Relaxed structures: Pmc21 AlGaN2(010) [wurtzite (10-10)] on P3121 Se(10-10)

4 cells of AlGaN2(010) on 3 of Se(10-10), with [001] along [0001]; the film is strained by +2.9% and −1.1% in the plane and −0.7% along its normal. The learned potential PET-MAD placed the film on the substrate, for up to three pairs of terminations. DFT then relaxed up to 6 Å on each side of the interface, with the rest of the substrate held and the rest of the film rigid, and the same atoms of each slab alone.

The interface (32 Al, 32 Ga, 64 N and 54 Se atoms), relaxed in r2SCAN+rVV10:
182
Lattice="0 5.0312 0 -12.9359 0 0 0 0 56" pbc="T T F"
Se -10.334 4.926 6.807
Se -6.022 4.926 6.807
Se -1.71 4.926 6.807
Se -11.751 1.598 7.586
Se -7.439 1.598 7.586
Se -3.127 1.598 7.586
Se -10.316 3.26 8.502
Se -6.005 3.26 8.502
Se -1.692 3.26 8.502
Se -12.48 5.018 10.686
Se -8.168 5.018 10.686
Se -3.856 5.018 10.686
Se -9.606 1.677 11.531
Se -5.294 1.677 11.531
Se -0.982 1.677 11.531
Se -12.445 3.354 12.382
Se -8.133 3.354 12.382
Se -3.821 3.354 12.382
Se -10.289 0 14.415
Se -5.977 0 14.415
Se -1.665 0 14.415
Se -11.762 1.677 15.265
Se -7.45 1.677 15.265
Se -3.138 1.677 15.265
Se -10.289 3.354 16.116
Se -5.977 3.354 16.116
Se -1.665 3.354 16.116
Se -12.445 0 18.149
Se -8.133 0 18.149
Se -3.821 0 18.149
Se -9.606 1.677 19
Se -5.294 1.677 19
Se -0.982 1.677 19
Se -12.445 3.354 19.85
Se -8.133 3.354 19.85
Se -3.821 3.354 19.85
Se -10.289 0 21.883
Se -5.977 0 21.883
Se -1.665 0 21.883
Se -11.762 1.678 22.722
Se -7.47 1.668 22.697
Se -3.179 1.659 22.675
Se -1.768 3.349 23.576
Se -10.404 3.403 23.622
Se -6.088 3.37 23.598
Se -0.219 0.436 25.876
Se -8.878 0.498 25.886
Se -4.14 4.314 26.339
Se -2.387 1.076 26.388
Se -10.192 2.125 26.81
Se -5.544 0.841 27.274
Se -8.616 3.874 27.774
Se -12.369 4.082 27.905
Se -2.068 3.62 28.186
Ga -2.269 0.617 29.785
Ga -11.998 0.699 29.778
Ga -8.767 0.68 29.791
Ga -5.519 0.752 29.76
N -12.008 2.607 29.832
N -8.744 2.566 29.832
N -2.238 2.597 29.772
N -5.517 2.615 29.897
N -10.39 0.024 30.639
N -7.138 0.022 30.614
N -3.884 0.044 30.63
Al -10.357 3.157 30.585
Al -7.115 3.155 30.589
Al -3.981 3.189 30.63
N -0.675 0.047 30.714
Al -0.599 3.186 30.71
Al -10.37 0.673 32.431
Al -7.141 0.676 32.412
Al -3.906 0.684 32.434
N -10.378 2.561 32.404
N -7.148 2.562 32.423
N -3.873 2.569 32.414
Al -0.673 0.682 32.484
N -0.676 2.562 32.455
N -11.986 0.114 33.279
N -8.757 0.113 33.265
N -5.519 0.115 33.26
N -2.295 0.12 33.282
Ga -11.967 3.19 33.324
Ga -8.753 3.184 33.305
Ga -5.53 3.182 33.3
Ga -2.295 3.201 33.333
Ga -11.989 0.675 35.142
Ga -8.755 0.675 35.142
Ga -5.521 0.675 35.142
Ga -2.287 0.675 35.142
N -11.988 2.634 35.182
N -8.754 2.634 35.182
N -5.52 2.634 35.182
N -2.286 2.634 35.182
Al -10.371 3.189 36.025
Al -7.137 3.189 36.025
Al -3.903 3.189 36.025
Al -0.669 3.189 36.025
N -10.372 0.044 36.051
N -7.138 0.044 36.051
N -3.904 0.044 36.051
N -0.67 0.044 36.051
Al -10.371 0.673 37.827
Al -7.137 0.673 37.827
Al -3.904 0.673 37.827
Al -0.67 0.673 37.827
N -10.372 2.559 37.801
N -7.138 2.559 37.801
N -3.904 2.559 37.801
N -0.67 2.559 37.801
N -11.988 0.119 38.67
N -8.754 0.119 38.67
N -5.52 0.119 38.67
N -2.287 0.119 38.67
Ga -11.989 3.191 38.709
Ga -8.755 3.191 38.709
Ga -5.521 3.191 38.709
Ga -2.287 3.191 38.709
Ga -11.989 0.675 40.541
Ga -8.755 0.675 40.541
Ga -5.521 0.675 40.541
Ga -2.287 0.675 40.541
N -11.988 2.634 40.58
N -8.754 2.634 40.58
N -5.52 2.634 40.58
N -2.286 2.634 40.58
N -10.372 0.044 41.449
N -7.138 0.044 41.449
N -3.904 0.044 41.449
N -0.67 0.044 41.449
Al -10.371 3.189 41.423
Al -7.137 3.189 41.423
Al -3.903 3.189 41.423
Al -0.669 3.189 41.423
Al -10.371 0.673 43.225
Al -7.137 0.673 43.225
Al -3.904 0.673 43.225
Al -0.67 0.673 43.225
N -10.372 2.559 43.199
N -7.138 2.559 43.199
N -3.904 2.559 43.199
N -0.67 2.559 43.199
N -11.988 0.119 44.068
N -8.754 0.119 44.068
N -5.52 0.119 44.068
N -2.287 0.119 44.068
Ga -11.989 3.191 44.108
Ga -8.755 3.191 44.108
Ga -5.521 3.191 44.108
Ga -2.287 3.191 44.108
Ga -11.989 0.658 45.947
Ga -8.755 0.658 45.947
Ga -5.521 0.658 45.947
Ga -2.287 0.658 45.947
N -11.988 2.625 45.978
N -8.754 2.625 45.978
N -5.52 2.625 45.978
N -2.286 2.625 45.978
N -10.371 0.051 46.84
N -7.137 0.051 46.84
N -3.903 0.051 46.84
N -0.669 0.051 46.84
Al -10.371 3.2 46.77
Al -7.137 3.2 46.77
Al -3.903 3.2 46.77
Al -0.669 3.2 46.77
N -10.37 2.549 48.597
N -7.136 2.549 48.597
N -3.902 2.549 48.597
N -0.668 2.549 48.597
Al -10.371 0.661 48.688
Al -7.137 0.661 48.688
Al -3.903 0.661 48.688
Al -0.669 0.661 48.688
Ga -11.988 3.346 49.22
Ga -8.754 3.346 49.22
Ga -5.52 3.346 49.22
Ga -2.286 3.346 49.22
N -11.988 0.118 49.412
N -8.754 0.118 49.412
N -5.52 0.118 49.412
N -2.286 0.118 49.412

The strained slab of Pmc21 AlGaN2(010) [wurtzite (10-10)] alone (32 Al, 32 Ga and 64 N atoms), relaxed in r2SCAN+rVV10:
128
Lattice="0 5.0312 0 -12.9359 0 0 0 0 33.6" pbc="T T F"
N -12.755 2.154 7.018
N -9.521 2.154 7.018
N -6.287 2.154 7.018
N -3.053 2.154 7.018
Ga -12.755 0.351 7.194
Ga -9.521 0.351 7.194
Ga -6.287 0.351 7.194
Ga -3.053 0.351 7.194
Al -11.138 2.7 7.731
Al -7.904 2.7 7.731
Al -4.67 2.7 7.731
Al -1.436 2.7 7.731
N -11.138 4.589 7.826
N -7.904 4.59 7.826
N -4.67 4.589 7.826
N -1.436 4.59 7.826
Al -11.138 0.218 9.649
Al -7.904 0.217 9.649
Al -4.67 0.218 9.649
Al -1.436 0.217 9.649
N -11.138 2.099 9.589
N -7.904 2.099 9.589
N -4.67 2.099 9.589
N -1.436 2.099 9.589
N -12.755 4.676 10.448
N -9.521 4.676 10.448
N -6.287 4.676 10.448
N -3.053 4.676 10.448
Ga -12.755 2.71 10.475
Ga -9.521 2.711 10.475
Ga -6.287 2.71 10.475
Ga -3.053 2.711 10.475
Ga -12.755 0.209 12.318
Ga -9.521 0.209 12.318
Ga -6.287 0.209 12.318
Ga -3.053 0.209 12.318
N -12.755 2.168 12.358
N -9.521 2.168 12.358
N -6.287 2.168 12.358
N -3.053 2.168 12.358
Al -11.138 2.722 13.2
Al -7.904 2.722 13.2
Al -4.67 2.722 13.2
Al -1.436 2.722 13.2
N -11.138 4.609 13.226
N -7.904 4.609 13.226
N -4.67 4.609 13.226
N -1.436 4.609 13.226
Al -11.138 0.206 15.003
Al -7.904 0.206 15.003
Al -4.67 0.206 15.003
Al -1.436 0.206 15.003
N -11.138 2.092 14.976
N -7.904 2.092 14.976
N -4.67 2.092 14.976
N -1.436 2.092 14.976
N -12.755 4.683 15.845
N -9.521 4.683 15.845
N -6.287 4.683 15.845
N -3.053 4.683 15.845
Ga -12.755 2.724 15.885
Ga -9.521 2.724 15.885
Ga -6.287 2.724 15.885
Ga -3.053 2.724 15.885
Ga -12.755 0.209 17.716
Ga -9.521 0.209 17.716
Ga -6.287 0.209 17.716
Ga -3.053 0.209 17.716
N -12.755 2.168 17.756
N -9.521 2.168 17.756
N -6.287 2.168 17.756
N -3.053 2.168 17.756
Al -11.138 2.722 18.599
Al -7.904 2.722 18.599
Al -4.67 2.722 18.599
Al -1.436 2.722 18.599
N -11.138 4.609 18.625
N -7.904 4.609 18.625
N -4.67 4.609 18.625
N -1.436 4.609 18.625
Al -11.138 0.206 20.401
Al -7.904 0.206 20.401
Al -4.67 0.206 20.401
Al -1.436 0.206 20.401
N -11.138 2.092 20.374
N -7.904 2.092 20.374
N -4.67 2.092 20.374
N -1.436 2.092 20.374
N -12.755 4.683 21.243
N -9.521 4.683 21.243
N -6.287 4.683 21.243
N -3.053 4.683 21.243
Ga -12.755 2.724 21.283
Ga -9.521 2.724 21.283
Ga -6.287 2.724 21.283
Ga -3.053 2.724 21.283
Ga -12.755 0.192 23.122
Ga -9.521 0.192 23.122
Ga -6.287 0.192 23.122
Ga -3.053 0.192 23.122
N -12.755 2.158 23.154
N -9.521 2.158 23.154
N -6.287 2.158 23.154
N -3.053 2.158 23.154
Al -11.138 2.733 23.946
Al -7.904 2.733 23.946
Al -4.67 2.733 23.946
Al -1.436 2.733 23.946
N -11.138 4.616 24.015
N -7.904 4.616 24.015
N -4.67 4.616 24.015
N -1.436 4.616 24.015
N -11.137 2.082 25.773
N -7.903 2.082 25.773
N -4.669 2.082 25.773
N -1.435 2.082 25.773
Al -11.137 0.194 25.864
Al -7.903 0.194 25.864
Al -4.669 0.194 25.864
Al -1.435 0.194 25.864
Ga -12.754 2.879 26.396
Ga -9.52 2.879 26.396
Ga -6.286 2.879 26.396
Ga -3.052 2.879 26.396
N -12.755 4.683 26.587
N -9.521 4.683 26.587
N -6.287 4.683 26.587
N -3.053 4.683 26.587
